Relaxed point defects in Sm4Cd2PtPdO12 (P21/c)

Each is one defect in a periodic cell, named by the atoms that it adds and removes. Nearby atoms may have rearranged, and its site needn't be the most stable one. Unless it was free, the lattice is the bulk crystal's, which may come from another functional.

One O vacancy (Cd8O47Pd4Pt4Sm16, charge +2), loosely relaxed in r2SCAN:
79
Lattice="10.9625 0 0.029 5.4378 5.9051 -7.9413 -5.4378 5.9051 7.9413" pbc="T T T"
Pt 5.438 5.913 -7.914
O 4.618 5.471 -6.117
O 10.499 5.646 -6.013
Sm 8.312 6.189 -5.977
Sm 13.419 6.323 -6.044
O 12.762 4.578 -4.662
O 12.062 7.786 -4.489
O 7.243 4.744 -4.408
Cd 5.344 5.966 -4.066
Pd 8.186 2.961 -3.96
Pd 8.149 8.829 -3.985
Cd 11.087 5.834 -3.809
O 9.89 3.976 -3.691
O 9.08 7.078 -3.551
O 4.326 4.047 -3.406
O 3.743 7.27 -3.222
O 1.913 9.293 -2.189
Sm 10.695 2.532 -2.09
O 7.66 3.219 -2.054
O 1.899 3.375 -2.149
Sm 10.716 8.438 -2.104
O 7.564 9.115 -2.102
Sm 8.244 5.487 -1.986
Sm 5.46 2.549 -1.944
Sm 2.97 5.465 -1.866
O 6.062 6.23 -1.94
O 11.802 6.37 -1.77
Sm 5.381 8.488 -1.769
O 10.038 10.209 -0.753
O 10.061 4.26 -0.697
O 9.361 7.021 -0.566
O 9.354 1.1 -0.54
O 4.535 4.159 -0.43
O 4.502 10.082 -0.36
O 3.797 1.005 -0.268
O 3.798 6.938 -0.283
Cd 2.583 2.846 -0.089
Cd 2.561 8.778 -0.105
Pd 5.512 0.006 0.005
Pd 5.495 5.909 -0.005
Pt 10.967 5.921 0.016
Cd 8.354 3.018 0.139
Cd 8.361 8.927 0.109
O 7.201 4.908 0.271
O 7.212 10.806 0.261
O 6.434 1.765 0.431
O 1.625 4.821 0.544
O 6.42 7.672 0.459
O 1.609 10.705 0.56
O 0.931 7.525 0.762
O 0.94 1.561 0.926
O -0.845 5.486 1.774
Sm 5.484 3.336 1.937
O 4.97 5.635 1.898
Sm 7.97 6.342 1.901
Sm 0.218 3.491 2.026
Sm 2.757 6.319 2.027
Sm 5.513 9.254 2.003
O 3.289 2.613 2.074
O 3.298 8.607 2.076
Sm 0.231 9.273 2.103
O 9.099 2.5 2.208
O 9.043 8.421 2.2
O 7.31 4.538 3.242
O 1.761 4.665 3.477
O 6.611 7.754 3.471
O 1.046 7.863 3.718
Cd -0.112 5.982 3.86
Pt -2.687 2.947 3.964
Pt -2.721 8.846 3.984
Cd 5.663 5.827 4.124
O 4.433 4.016 4.234
O 3.688 7.098 4.391
O -1.02 3.984 4.492
O -1.798 7.209 4.71
Sm 2.771 5.507 5.935
O 0.576 6.169 6.037
Sm -2.461 5.484 6.077
O 6.354 6.363 6.208

One O vacancy (Cd8O47Pd4Pt4Sm16, charge +1, atomic moments summing to 0.9 μB), loosely relaxed in r2SCAN:
79
Lattice="10.9625 0 0.029 5.4378 5.9051 -7.9413 -5.4378 5.9051 7.9413" pbc="T T T"
Pt 5.435 5.914 -7.91
O 4.608 5.465 -6.113
O 10.491 5.645 -6.015
Sm 8.308 6.209 -5.968
Sm 13.418 6.33 -6.042
O 12.756 4.585 -4.666
O 12.059 7.785 -4.485
O 7.241 4.743 -4.413
Cd 5.348 5.973 -4.073
Pt 2.719 2.949 -3.958
Pd 8.184 2.961 -3.959
Pt 2.752 8.848 -3.975
Pd 8.095 8.798 -3.995
Cd 11.084 5.835 -3.806
O 9.89 3.973 -3.69
O 9.07 7.06 -3.56
O 4.336 4.048 -3.402
O 3.742 7.249 -3.224
O 1.893 3.387 -2.15
O 1.914 9.301 -2.18
Sm 10.697 2.526 -2.088
O 7.65 3.223 -2.056
Sm 10.712 8.452 -2.126
O 7.546 9.105 -2.095
Sm 8.248 5.489 -1.993
Sm 5.455 2.543 -1.939
Sm 2.973 5.466 -1.867
O 6.066 6.227 -1.942
O 11.81 6.377 -1.773
Sm 5.378 8.483 -1.776
O 10.036 10.198 -0.754
O 10.058 4.262 -0.712
O 9.367 7.023 -0.579
O 9.351 1.098 -0.549
O 4.536 4.16 -0.429
O 4.507 10.082 -0.366
O 3.8 1.004 -0.273
O 3.797 6.939 -0.281
Cd 2.577 2.844 -0.092
Cd 2.555 8.778 -0.104
Pd 5.496 5.91 -0.007
Pt 10.969 5.92 0.011
Cd 8.354 3.02 0.139
Cd 8.362 8.921 0.105
O 7.205 4.913 0.267
O 7.217 10.807 0.263
O 6.43 1.768 0.443
O 1.624 4.818 0.548
O 6.42 7.673 0.46
O 1.609 10.707 0.572
O 0.935 7.52 0.777
O 0.938 1.572 0.926
O -0.848 5.476 1.77
O 4.972 5.643 1.895
Sm 7.972 6.334 1.907
Sm 5.478 3.347 1.968
Sm 2.756 6.311 2.034
Sm 5.516 9.255 2
O 3.291 2.616 2.067
Sm 0.228 3.484 2.05
O 3.303 8.602 2.077
Sm 0.225 9.275 2.103
O 9.105 2.496 2.203
O 9.046 8.416 2.196
O 7.326 4.56 3.248
O 1.758 4.676 3.48
O 6.61 7.762 3.468
O 1.041 7.867 3.721
Cd -0.113 5.983 3.857
Cd 5.67 5.832 4.135
O 4.463 4.023 4.238
O 3.682 7.101 4.389
O -1.014 3.978 4.489
O -1.792 7.212 4.713
Sm 2.788 5.479 5.917
O 0.589 6.168 6.038
Sm -2.464 5.481 6.069
O 6.37 6.372 6.213
Pd 0.077 5.911 7.946

One Sm vacancy (Cd8O48Pd4Pt4Sm15, charge -3), loosely relaxed in r2SCAN:
79
Lattice="10.9625 0 0.029 5.4378 5.9051 -7.9413 -5.4378 5.9051 7.9413" pbc="T T T"
O 4.935 5.495 -6.128
O 10.266 5.566 -6.09
Sm 8.11 6.336 -5.9
O 12.707 4.469 -4.794
O 7.249 4.662 -4.377
O 6.578 7.76 -4.358
O 11.861 8.006 -4.272
Cd 11.211 5.932 -4.074
Cd 5.12 6.099 -4.05
O 9.916 3.982 -3.691
O 9.155 7.063 -3.554
O 4.273 4.103 -3.355
O 3.593 7.348 -2.981
O 1.83 3.375 -2.199
O 1.742 9.382 -2.166
Sm 10.66 2.529 -2.072
O 7.815 9.02 -2.103
Sm 5.504 2.546 -1.956
O 7.746 3.135 -2.047
Sm 8.26 5.415 -2.011
Sm 10.528 8.4 -1.988
O 6.055 6.179 -1.913
Sm 2.879 5.469 -1.842
O 11.675 6.285 -1.841
Sm 5.663 8.515 -1.824
O 9.431 1.032 -0.646
O 9.976 4.167 -0.612
O 10.028 10.177 -0.56
O 4.52 4.118 -0.5
O 9.28 6.886 -0.486
O 4.455 10.015 -0.455
O 3.713 0.971 -0.26
Cd 2.606 8.692 -0.261
O 3.709 6.803 -0.172
Cd 2.657 2.876 -0.146
Pd 5.454 5.846 -0.019
Pt 10.94 5.839 0.005
O 6.928 10.495 0.019
O 7.167 4.805 0.231
O 6.242 1.806 0.294
Cd 8.309 2.704 0.299
O 6.332 7.61 0.382
O 1.643 4.792 0.516
O 1.724 10.714 0.488
O 0.972 1.686 0.662
O 0.939 7.486 0.66
Cd 8.558 10.58 1.335
Sm 8.072 6.48 1.633
O -0.787 5.472 1.814
Sm 5.599 3.329 1.934
O 4.889 5.557 1.88
Sm 5.488 9.231 1.873
O 3.401 2.675 2.036
Sm 2.716 6.268 2.026
O 3.249 8.57 2.028
Sm 0.42 9.247 2.035
Sm 0.205 3.347 2.079
O 9.177 8.505 2.224
O 9.112 2.491 2.327
O 7.393 4.645 3.148
O 6.705 7.72 3.275
O 1.79 4.657 3.521
O 1.091 7.802 3.679
Pd 2.801 2.927 3.93
Cd -0.148 5.952 3.872
Cd 5.708 5.83 4.014
Pt -2.709 8.834 3.968
Pd 2.795 8.826 3.965
Pt 8.201 2.997 4.053
O 4.375 4.079 4.39
O 3.734 7.059 4.363
O -1.059 4.002 4.567
O -1.727 7.266 4.799
Sm 2.832 5.385 5.943
O 0.606 6.146 6.016
Sm -2.481 5.451 6.059
O 6.364 6.371 6.077
Pt -5.331 5.914 7.88
Pd -0.014 5.871 7.908

One Cd vacancy (Cd7O48Pd4Pt4Sm16, charge -2), loosely relaxed in r2SCAN:
79
Lattice="10.9625 0 0.029 5.4378 5.9051 -7.9413 -5.4378 5.9051 7.9413" pbc="T T T"
Pd 10.897 5.905 -7.886
O 4.579 5.488 -6.214
O 10.308 5.641 -5.987
Sm 13.504 6.345 -5.976
Sm 8.052 6.343 -5.826
O 12.795 4.601 -4.645
O 12.021 7.79 -4.438
O 7.375 4.677 -4.333
O 6.562 7.804 -4.217
Pd 8.21 8.859 -3.936
Cd 11.07 5.801 -3.773
O 10.002 3.878 -3.734
O 4.415 3.944 -3.506
O 9.155 7.1 -3.513
O 3.648 7.29 -3.34
O 1.941 3.423 -2.176
O 1.919 9.329 -2.153
Sm 10.764 2.535 -2.059
O 7.669 3.225 -2.064
Sm 3.197 5.487 -2.127
Sm 8.065 5.538 -2.069
Sm 5.422 8.349 -2.056
Sm 10.752 8.402 -2.075
O 7.624 9.109 -2.035
Sm 5.47 2.541 -1.95
O 5.869 6.102 -1.899
O 11.893 6.346 -1.742
O 10.015 4.323 -0.801
O 10.025 10.208 -0.794
O 9.358 1.109 -0.584
O 9.349 7.003 -0.596
O 4.539 4.124 -0.448
O 4.541 10.03 -0.439
O 3.714 6.859 -0.31
O 3.756 1.023 -0.233
Cd 2.6 2.953 -0.088
Cd 2.567 8.769 -0.055
Pt -0.002 5.912 0.004
Pd 5.431 5.891 0.013
Cd 8.367 3.044 0.092
Cd 8.397 8.943 0.128
O 7.159 4.9 0.254
O 6.4 7.645 0.424
O 7.175 10.803 0.361
O 6.426 1.746 0.488
O 1.594 10.714 0.625
O 0.905 1.656 0.737
O 1.513 4.758 0.713
O 0.894 7.551 0.847
O -0.882 5.436 1.776
O 4.895 5.61 1.927
Sm 7.961 6.336 1.859
Sm 5.538 9.289 1.945
Sm 5.506 3.352 1.993
Sm 2.703 6.293 2.033
O 3.312 2.7 2.098
O 3.386 8.531 2.088
O 8.993 2.578 2.157
Sm 0.206 3.319 2.181
O 9.077 8.386 2.185
Sm 0.218 9.462 2.309
O 7.275 4.626 3.226
O 6.616 7.767 3.408
O 1.826 4.721 3.613
Cd -0.113 6.006 3.797
O 1.108 7.834 3.753
Pt 8.217 2.997 3.984
Pt -2.7 8.826 3.96
Pd 2.83 8.828 3.986
Cd 5.626 5.844 4.127
O 4.502 3.945 4.271
O -1.074 4.049 4.463
O 3.719 7.053 4.451
O -1.771 7.201 4.708
Sm 2.76 5.495 5.94
Sm -2.419 5.476 6.092
O 0.557 6.168 6.076
O 6.428 6.373 6.162
Pt 5.524 5.907 7.944

One Pd vacancy (Cd8O48Pd3Pt4Sm16, charge -4), loosely relaxed in r2SCAN:
79
Lattice="10.9625 0 0.029 5.4378 5.9051 -7.9413 -5.4378 5.9051 7.9413" pbc="T T T"
Sm 13.129 6.323 -6.288
O 4.507 5.395 -6.194
Sm 8.449 6.298 -5.97
O 10.561 5.747 -5.897
O 12.82 4.6 -4.73
O 7.276 4.743 -4.396
O 12.021 7.788 -4.442
Cd 5.207 6.043 -4.191
O 6.481 7.854 -4.157
Pt 2.719 2.954 -3.971
Pd 8.201 2.953 -3.957
Cd 11.16 5.751 -3.745
O 9.879 3.969 -3.635
O 9.141 7.089 -3.561
O 4.37 4.011 -3.366
O 3.661 7.3 -3.085
O 1.785 3.482 -2.234
Sm 10.733 8.432 -2.177
O 1.848 9.456 -2.236
Sm 10.635 2.471 -2.086
Sm 8.163 5.486 -2.06
O 7.664 3.185 -2.043
O 7.735 9.114 -2.046
Sm 3.063 5.431 -1.879
O 5.941 6.171 -1.921
Sm 5.515 8.489 -1.89
Sm 5.437 2.362 -1.697
O 11.885 6.392 -1.72
O 10.033 4.31 -0.791
O 10.214 10.107 -0.738
O 9.4 7.019 -0.639
O 9.282 1.016 -0.54
O 4.51 4.151 -0.358
O 4.391 9.762 -0.397
O 3.781 1.217 -0.212
Cd 2.434 2.868 -0.159
Cd 2.505 8.683 -0.212
O 3.693 6.77 -0.148
Pt 0 0.001 -0.001
Pt 0.002 5.905 -0.001
Pd 5.482 5.906 0.014
Cd 8.458 3.127 0.239
O 7.272 5.041 0.175
Cd 8.53 8.943 0.187
O 7.182 10.593 0.24
O 6.572 2.049 0.424
O 6.453 7.66 0.386
O 1.682 10.795 0.567
O 1.565 4.791 0.667
O 0.75 1.704 0.766
O 0.93 7.502 0.818
O -0.921 5.419 1.747
Sm 5.527 9.448 1.726
Sm 5.451 3.32 1.917
O 5.023 5.639 1.949
Sm 7.9 6.38 1.906
O 3.23 2.697 2.073
Sm 2.801 6.325 2.087
O 3.3 8.625 2.07
Sm 0.328 9.34 2.115
Sm 0.231 3.379 2.205
O 9.117 2.356 2.264
O 9.178 8.329 2.263
O 7.304 4.511 3.113
O 6.595 7.8 3.394
O 1.824 4.722 3.59
O 1.086 7.841 3.662
Cd -0.196 6.059 3.773
Pt -2.718 2.953 3.97
Pd 2.763 2.953 3.984
O 4.483 3.957 4.184
Cd 5.757 5.768 4.219
O 3.689 7.068 4.423
O -1.056 4.023 4.471
O -1.855 7.212 4.757
O 0.404 6.063 5.925
Sm 2.518 5.514 5.998
O 6.456 6.416 6.222
Sm -2.166 5.49 6.315

One interstitial O atom (Cd8O49Pd4Pt4Sm16, charge -2), loosely relaxed in r2SCAN:
81
Lattice="10.9625 0 0.029 5.4378 5.9051 -7.9413 -5.4378 5.9051 7.9413" pbc="T T T"
O 4.577 5.387 -6.162
Sm 13.406 6.296 -6.177
O 10.397 5.586 -6.023
Sm 8.166 6.286 -5.88
O 12.708 4.489 -4.965
O 12.085 7.669 -4.588
O 7.171 4.694 -4.362
O 6.595 7.729 -4.244
Cd 5.238 6.002 -4.106
Pd 8.224 8.846 -3.96
Pt 13.717 8.778 -4.04
Pt 2.63 3.07 -3.841
Cd 11.215 5.746 -3.814
O 9.79 4.04 -3.73
O 9.224 7.106 -3.576
O 4.275 4.165 -3.325
O 3.678 7.255 -3.087
O 3.457 1.947 -2.378
O 1.609 3.74 -2.255
O 1.869 9.385 -2.317
Sm 10.601 2.487 -2.196
Sm 10.701 8.457 -2.129
O 7.798 3.209 -2.036
Sm 8.274 5.51 -2.041
O 7.743 9.079 -2.037
Sm 5.557 2.64 -1.876
O 6.052 6.18 -1.882
Sm 5.517 8.45 -1.935
O 11.862 6.47 -1.797
Sm 3.026 5.522 -1.731
O 10.064 4.304 -0.808
O 10.014 10.166 -0.739
O 9.314 1.082 -0.558
O 9.415 7.018 -0.557
Cd 2.517 2.761 -0.353
O 4.557 10.006 -0.428
O 4.573 4.169 -0.347
Cd 2.562 8.802 -0.224
Pt 0.073 5.895 -0.057
O 3.843 6.973 -0.14
O 3.748 0.933 -0.022
Pd 5.551 5.92 0.037
Pd 5.472 11.779 0.007
Pt 10.937 11.79 0.02
O 7.264 4.913 0.12
O 7.228 10.816 0.102
Cd 8.455 3.084 0.229
Cd 8.397 8.935 0.251
O 6.419 1.754 0.375
O 1.713 4.798 0.498
O 6.487 7.68 0.498
O 1.573 10.684 0.585
O 0.933 1.583 0.749
O 0.988 7.499 0.757
O -0.721 5.37 1.708
Sm 5.381 3.255 1.878
O 5.004 5.628 1.942
Sm 8.125 6.247 1.865
O 3.154 2.705 2.046
O 3.174 8.608 2.048
Sm 5.416 9.197 1.959
Sm 0.37 3.344 2.134
Sm 2.793 6.293 2.052
Sm 0.258 9.246 2.108
O 9.216 2.328 2.19
O 9.106 8.366 2.36
O 7.234 4.193 2.794
O 1.816 4.711 3.589
O 6.442 7.926 3.646
O 0.965 7.84 3.777
Cd -0.247 5.963 3.88
Cd 5.996 5.708 4.044
O -2.453 6.012 3.958
Pd 2.703 8.853 3.97
O 4.47 4.021 4.224
O 3.658 7.086 4.324
O -0.921 3.813 4.364
Sm 2.783 5.48 5.88
O 0.513 6.197 6.023
Sm -2.443 5.586 6.083
O 6.315 6.367 6.179

One interstitial O atom (Cd8O49Pd4Pt4Sm16, charge -1, atomic moments summing to 0.9 μB), loosely relaxed in r2SCAN:
81
Lattice="10.9625 0 0.029 5.4378 5.9051 -7.9413 -5.4378 5.9051 7.9413" pbc="T T T"
O 4.6 5.405 -6.147
Sm 13.429 6.305 -6.135
O 10.375 5.631 -6.034
Sm 8.155 6.302 -5.894
O 12.715 4.55 -4.842
O 12.102 7.694 -4.602
O 7.209 4.692 -4.38
O 6.558 7.785 -4.224
Cd 5.27 5.993 -4.093
Pt 13.716 8.791 -4.006
Pt 2.68 3.032 -3.909
Cd 11.145 5.816 -3.843
O 9.84 4.024 -3.716
O 9.195 7.11 -3.552
O 4.304 4.124 -3.337
O 3.684 7.249 -3.109
O 1.867 9.338 -2.27
Sm 10.655 2.504 -2.168
O 1.768 3.554 -2.191
O 7.781 3.194 -2.051
Sm 10.692 8.453 -2.089
Sm 8.269 5.493 -2.036
O 7.733 9.103 -2.035
Sm 5.571 2.631 -1.896
O 6.051 6.161 -1.895
Sm 5.514 8.446 -1.929
Sm 2.988 5.509 -1.784
O 11.816 6.413 -1.795
O 10.06 4.288 -0.773
O 10.02 10.181 -0.728
O 9.329 1.087 -0.548
O 9.37 7 -0.533
O 4.549 4.138 -0.377
O 4.554 10.024 -0.415
Cd 2.554 2.818 -0.229
O 3.81 6.93 -0.177
Cd 2.583 8.771 -0.188
O 3.75 0.987 -0.114
Pt 0.042 5.898 -0.03
Pd 5.517 5.9 0.014
Pt 10.95 11.802 0.028
O 7.226 4.881 0.142
Cd 8.443 3.06 0.213
Cd 8.382 8.944 0.205
O 7.2 10.811 0.171
O 6.431 1.764 0.385
O 1.676 4.813 0.529
O 6.444 7.674 0.452
O 1.605 10.698 0.559
O 0.96 7.519 0.743
O 0.932 1.602 0.767
O -0.766 5.423 1.755
Sm 8.047 6.291 1.788
Sm 5.417 3.279 1.9
O 4.983 5.616 1.923
O 3.231 8.603 2.046
Sm 5.45 9.247 1.952
O 3.197 2.706 2.059
Sm 0.335 3.377 2.143
Sm 2.771 6.301 2.058
Sm 0.27 9.257 2.1
O 9.196 2.377 2.206
O 9.091 8.379 2.29
O 7.267 4.279 2.899
O 1.817 4.716 3.592
O 6.501 7.911 3.551
O 1.028 7.825 3.731
Cd -0.273 6.003 3.901
Pd 2.781 2.954 3.987
O -2.627 5.944 3.961
Pd 2.745 8.85 3.962
Cd 5.866 5.768 4.054
O 4.485 3.992 4.234
O 3.705 7.084 4.343
O -0.994 3.895 4.47
O -1.774 7.577 5.12
Sm 2.784 5.498 5.89
O 0.557 6.198 6.03
Sm -2.468 5.498 6.153
O 6.332 6.364 6.183
Pd 0.036 5.901 7.943

One interstitial Sm atom (Cd8O48Pd4Pt4Sm17, charge +3), loosely relaxed in r2SCAN:
81
Lattice="10.9625 0 0.029 5.4378 5.9051 -7.9413 -5.4378 5.9051 7.9413" pbc="T T T"
O 15.314 5.288 -6.361
Sm 13.176 6.259 -6.194
O 10.434 5.606 -6.041
Sm 8.246 6.259 -5.946
O 12.601 4.498 -4.808
Sm 5.02 6.48 -4.621
O 12.07 7.743 -4.582
O 7.017 4.8 -4.486
O 6.494 8.01 -4.226
Pd 8.068 3.02 -3.948
Pt 13.619 3.011 -3.947
Pt 13.682 8.837 -3.95
Cd 11.102 5.837 -3.85
O 9.759 4.07 -3.66
O 4.062 4.469 -3.634
O 9.138 7.124 -3.618
O 3.693 7.326 -3.031
Cd 5.866 4.602 -2.565
Sm 10.664 2.547 -2.167
O 1.836 3.491 -2.183
Sm 10.659 8.497 -2.19
O 1.816 9.34 -2.248
O 7.824 9.155 -2.125
O 7.542 3.291 -2.018
Sm 8.527 5.598 -1.894
Sm 5.583 8.696 -1.93
O 11.722 6.416 -1.793
O 6.297 6.509 -1.824
Sm 5.308 2.106 -1.744
Sm 2.866 5.572 -1.738
O 9.984 10.28 -0.941
O 10.105 4.237 -0.672
O 9.287 1.137 -0.631
O 4.662 4.195 -0.58
O 9.446 7.112 -0.503
O 4.423 9.99 -0.362
O 3.73 0.959 -0.279
Cd 2.455 2.781 -0.184
O 3.84 6.959 -0.152
Cd 2.53 8.756 -0.187
Pt 0.033 5.929 -0.001
Pd 5.594 6.009 0.018
Pd 5.405 11.676 -0.017
Cd 8.382 3.032 0.19
O 7.316 4.984 0.225
Cd 8.442 8.989 0.163
O 7.083 10.674 0.162
O 6.374 1.678 0.348
O 1.689 4.837 0.492
O 6.498 7.711 0.544
O 1.541 10.711 0.504
O 0.985 7.484 0.788
O 0.848 1.515 0.939
O -0.848 5.485 1.763
Sm 5.483 3.36 1.909
O 5.028 5.652 1.888
Sm 7.972 6.36 1.947
O 3.266 2.678 1.956
Sm 0.326 3.533 1.997
Sm 2.838 6.337 2.016
Sm 0.223 9.245 2.027
Sm 5.401 9.178 1.99
O 3.143 8.67 2.093
O 9.052 8.408 2.236
O 9.199 2.286 2.269
O 7.307 4.507 3.155
O 1.832 4.771 3.492
O 6.579 7.767 3.536
Cd -0.168 6.031 3.774
Pd 2.785 3.002 3.887
O 0.861 7.988 3.875
O 4.505 3.972 4.063
Cd 5.693 5.791 4.138
O 3.638 7.191 4.331
O -1.151 4.087 4.511
O -1.845 7.27 4.76
Sm 2.78 5.532 5.842
Sm -2.54 5.436 6.037
O 0.481 5.857 5.989
O 6.368 6.456 6.176
Pt 5.45 5.908 7.893

One interstitial Cd atom (Cd9O48Pd4Pt4Sm16, charge +2), loosely relaxed in r2SCAN:
81
Lattice="10.9625 0 0.029 5.4378 5.9051 -7.9413 -5.4378 5.9051 7.9413" pbc="T T T"
O 4.381 5.302 -6.355
O 10.394 5.651 -6.057
Sm 13.186 6.296 -6.134
Sm 8.195 6.289 -6.01
Cd 4.926 6.694 -4.907
O 7.208 4.623 -4.722
O 12.674 4.572 -4.7
O 12.023 7.758 -4.53
O 6.41 7.993 -4.2
Pt 13.584 2.949 -3.917
Cd 11.033 5.835 -3.864
Pt 13.657 8.835 -3.945
O 9.789 4.028 -3.599
O 9.085 7.09 -3.547
O 4.141 4.034 -3.234
O 3.682 7.23 -3.179
Cd 5.954 5.002 -3.083
Sm 10.721 8.467 -2.167
O 1.89 9.26 -2.18
Sm 10.673 2.515 -2.111
O 1.82 3.409 -2.143
O 7.426 3.423 -2.127
O 7.682 9.144 -2.095
Sm 5.465 8.544 -1.981
Sm 5.28 2.364 -1.854
Sm 2.905 5.513 -1.794
Sm 8.565 5.568 -1.806
O 11.729 6.341 -1.81
O 6.383 6.445 -1.694
O 9.988 10.198 -0.856
O 9.252 1.1 -0.584
O 10.11 4.2 -0.589
O 4.657 4.21 -0.465
O 9.489 7.135 -0.484
O 4.489 10.045 -0.433
O 3.745 1.018 -0.33
O 3.9 6.951 -0.272
Cd 2.526 2.844 -0.134
Cd 2.645 8.776 -0.119
Pt 0.057 5.928 0.002
Pd 5.423 11.768 -0.035
Cd 8.281 3.001 0.097
Pd 5.607 5.96 0.07
Cd 8.348 8.943 0.126
O 7.081 10.726 0.239
O 7.326 4.962 0.349
O 6.354 1.742 0.379
O 1.584 10.735 0.418
O 1.699 4.843 0.502
O 6.511 7.669 0.616
O 1.03 7.508 0.713
O 0.838 1.57 0.828
O -0.794 5.558 1.801
Sm 5.461 3.364 1.939
O 4.962 5.626 1.917
Sm 0.19 9.231 1.934
O 3.259 2.669 2.017
Sm 0.273 3.541 1.999
Sm 2.801 6.308 2.031
Sm 7.998 6.357 2.044
Sm 5.499 9.244 1.975
O 3.318 8.564 2.096
O 9.078 2.442 2.193
O 9.015 8.45 2.238
O 7.258 4.54 3.274
O 1.816 4.733 3.499
O 6.51 7.791 3.516
O 0.937 7.944 3.704
Pd 2.736 2.96 3.937
Cd -0.114 6.008 3.851
Pd 2.685 8.878 3.953
Cd 5.587 5.82 4.116
O 4.447 3.943 4.152
O 3.619 7.13 4.423
O -1.154 4.071 4.493
O -1.893 7.187 4.68
Sm 2.76 5.491 5.889
Sm -2.546 5.435 6.039
O 0.54 6.07 6.007
O 6.324 6.386 6.14
Pt 5.449 5.893 7.881

One interstitial Pd atom (Cd8O48Pd5Pt4Sm16, charge +4), loosely relaxed in r2SCAN:
81
Lattice="10.9625 0 0.029 5.4378 5.9051 -7.9413 -5.4378 5.9051 7.9413" pbc="T T T"
Pt 5.487 5.902 -7.892
O 4.675 5.495 -6.093
O 10.507 5.571 -6.116
Sm 13.467 6.308 -6.007
Sm 8.322 6.212 -5.94
O 12.756 4.552 -4.686
O 7.289 4.754 -4.398
O 12.131 7.748 -4.428
Cd 5.343 6.057 -4.079
Pt 2.748 2.954 -3.928
Pd 8.115 8.878 -3.894
O 9.95 3.988 -3.752
Cd 11.101 5.846 -3.844
O 6.152 8.26 -3.847
O 9.07 7.131 -3.528
O 4.324 4.102 -3.39
O 3.661 7.287 -3.081
O 1.893 9.381 -2.168
Sm 10.716 2.553 -2.119
O 7.803 3.121 -2.078
O 1.888 3.366 -2.143
Sm 10.738 8.428 -2.075
Sm 5.534 2.661 -1.975
Sm 8.309 5.415 -2.021
O 7.567 9.332 -1.999
Sm 2.909 5.416 -1.85
O 6.039 5.802 -1.871
O 11.8 6.379 -1.799
Sm 5.389 7.92 -1.57
O 4.744 10.092 -0.974
O 10.049 4.267 -0.757
O 10.085 10.16 -0.672
O 9.32 7.01 -0.59
O 9.435 1.153 -0.421
O 4.522 4.012 -0.337
O 3.862 0.986 -0.219
O 3.763 6.803 -0.193
Cd 2.558 8.724 -0.181
Cd 2.599 2.83 -0.083
Pt 10.953 5.907 -0.025
Pd 5.457 5.71 0.075
Cd 8.392 3.011 0.19
Cd 8.41 8.909 0.214
O 7.31 10.824 0.243
O 7.165 4.769 0.296
O 6.481 1.687 0.484
O 6.421 7.538 0.505
O 1.703 10.707 0.517
O 1.608 4.819 0.561
O 0.912 7.503 0.785
O 1.013 1.544 0.861
O -0.924 5.38 1.64
Sm 7.896 6.244 1.876
Sm 5.44 3.237 2.006
Sm 0.214 3.379 1.995
O 4.907 5.532 1.953
Sm 2.75 6.353 2.03
O 3.345 8.633 1.982
Sm 5.594 9.191 2.083
Sm 0.312 9.371 2.057
O 3.174 2.643 2.16
O 9.087 2.487 2.259
O 9.146 8.316 2.276
O 7.194 4.466 3.182
Cd -0.372 6.485 3.368
O 6.672 7.707 3.498
O 1.635 4.715 3.597
O 1.09 7.962 3.709
Pd 2.814 8.883 3.929
Pt -2.704 2.992 4.003
Cd 5.635 5.78 4.092
O 4.408 3.912 4.252
O -1.382 4.538 4.279
O 3.731 7.102 4.34
O -1.705 7.345 4.861
Pd 0.415 4.348 5.15
O 0.71 6.176 5.965
Sm -2.585 5.619 6.108
Sm 3.058 5.614 6.062
O 6.231 6.347 6.166
Pd 0.159 5.895 7.88

One interstitial Pd atom (Cd8O48Pd5Pt4Sm16, charge +3, atomic moments summing to 0.9 μB), loosely relaxed in r2SCAN:
81
Lattice="10.9625 0 0.029 5.4378 5.9051 -7.9413 -5.4378 5.9051 7.9413" pbc="T T T"
Pt 5.486 5.895 -7.911
O 4.654 5.461 -6.125
O 10.438 5.536 -6.098
Sm 13.471 6.311 -5.984
Sm 8.274 6.261 -5.921
O 12.742 4.533 -4.71
O 7.299 4.727 -4.41
O 12.101 7.758 -4.398
Cd 5.333 5.984 -4.102
O 6.316 7.972 -4.021
Pt 2.743 2.95 -3.934
Cd 11.093 5.826 -3.859
Pd 8.109 8.861 -3.891
O 9.956 3.957 -3.758
O 9.113 7.134 -3.532
O 4.299 4.106 -3.371
O 3.662 7.277 -3.113
O 1.868 3.384 -2.161
O 1.893 9.387 -2.161
Sm 10.7 2.551 -2.102
O 7.815 3.156 -2.08
Sm 10.741 8.426 -2.09
Sm 5.553 2.697 -1.963
Sm 8.309 5.435 -2.031
O 7.522 9.29 -1.993
O 6.034 5.802 -1.869
Sm 2.906 5.43 -1.847
O 11.789 6.369 -1.807
Sm 5.424 7.937 -1.678
O 4.746 10.133 -0.92
O 10.026 4.28 -0.768
O 9.317 7.008 -0.577
O 10.101 10.126 -0.65
O 9.432 1.142 -0.446
O 4.512 4.034 -0.329
O 3.861 1.007 -0.187
O 3.781 6.83 -0.222
Cd 2.589 8.728 -0.183
Cd 2.599 2.841 -0.105
Pd 5.604 0.027 -0.015
Pt 10.952 5.899 -0.024
Pd 5.458 5.736 0.066
Cd 8.392 3.003 0.189
Cd 8.394 8.916 0.216
O 7.152 4.764 0.296
O 7.315 10.84 0.264
O 6.424 7.552 0.461
O 1.714 10.714 0.511
O 6.486 1.708 0.576
O 1.607 4.809 0.555
O 1 1.569 0.801
O 0.936 7.487 0.773
O -0.91 5.372 1.651
O 4.906 5.567 1.949
Sm 7.908 6.243 1.851
Sm 0.231 3.346 2.042
Sm 5.439 3.263 2.022
Sm 2.734 6.317 2.044
O 3.33 8.592 1.987
Sm 0.323 9.347 2.018
Sm 5.569 9.181 2.052
O 3.186 2.681 2.159
O 9.084 2.493 2.26
O 9.157 8.305 2.275
O 7.192 4.478 3.181
Cd -0.378 6.474 3.395
O 6.685 7.701 3.457
O 1.594 4.68 3.608
O 1.08 7.964 3.7
Pd 2.813 8.87 3.928
Pt -2.715 2.997 4.004
Cd 5.642 5.799 4.09
O 4.369 3.981 4.317
O -1.401 4.548 4.287
O 3.721 7.092 4.352
O -1.698 7.36 4.89
Pd 0.37 4.431 5.219
Sm 3.059 5.565 6.049
Sm -2.571 5.623 6.134
O 0.816 6.341 6.088
O 6.25 6.358 6.158
